Relaxed surfaces of Nb2SiBeO8 (I-4m2)

Miller indices refer to the conventional cell with roughly a = 6.4 Å, c = 5.7 Å. A slab's termination, or an adsorbate's site, needn't be the most stable one. Unless it was free, the lattice is the bulk crystal's, which may come from another functional.

A (310) slab (6 Be, 12 Nb, 48 O and 6 Si atoms), relaxed in r2SCAN with the first 28 atoms held:
72
Lattice="5.8732 0 0 -2.9366 10.0277 0 0 0 28.053" pbc="T T F"
O 1.083 6.39 11.635
O 2.59 1.885 11.892
O 4.791 1.12 12.148
O 3.283 6.645 12.401
Si 0 0 12.521
Nb 2.937 0 12.521
O 0.347 3.383 12.641
O 1.854 8.908 12.894
O -0.347 8.142 13.149
O 4.019 3.638 13.407
Be -1.468 7.019 13.524
Nb 1.468 7.019 13.524
O 1.083 0.373 13.64
O -0.347 5.897 13.898
O 1.854 5.131 14.153
O 3.283 0.628 14.406
Nb 0 4.011 14.526
Si 2.937 4.011 14.526
O 3.283 7.394 14.646
O 1.854 2.891 14.9
O -0.347 2.126 15.155
O 1.083 7.649 15.412
Nb 1.468 1.003 15.529
Be 4.405 1.003 15.529
O 4.019 4.384 15.646
O 2.59 9.908 15.903
O -1.083 9.142 16.159
O 0.347 4.64 16.412
O 4.298 1.934 7.375
O 1.572 2.916 7.87
Si 2.945 2.091 8.315
O 0.132 8.569 8.431
Nb 0.012 1.886 8.645
O 1.967 0.842 8.769
O 5.609 0.036 8.938
O 1.392 5.603 9.423
Be 1.494 8.906 9.41
Nb -1.265 8.983 9.506
O 3.933 2.476 9.589
O 2.708 7.851 9.73
O -1.032 6.994 10.065
O 0.32 2.561 10.388
Si 0.152 5.915 10.392
Nb 2.997 6.055 10.631
O 0.441 9.357 10.625
O -1.031 4.816 10.698
O 2.634 4.133 11.194
O -1.827 9.666 11.388
Nb 4.365 3.003 11.542
Be 1.484 3.014 11.569
Si -0.002 8.01 16.534
O 3.224 1.381 16.64
Nb 2.968 8.031 16.624
O -1.107 6.879 16.769
O 2.55 6.186 17.323
O 1.012 1.636 17.404
Nb 4.399 5.019 17.559
Be 1.394 5.053 17.654
O 1.062 8.403 17.677
O 2.593 3.983 18.08
O 4.741 3.081 18.192
O -2.405 8.611 18.359
Nb 2.885 1.99 18.465
O -0.074 5.395 18.631
Si 0.051 2.069 18.669
O 4.763 1.018 19.16
O 2.489 0.276 19.28
O 1.263 2.478 19.623
Nb 1.42 9.072 19.573
Be -1.488 9.006 19.737
O -0.014 8.214 20.271
O 2.898 9.007 20.639
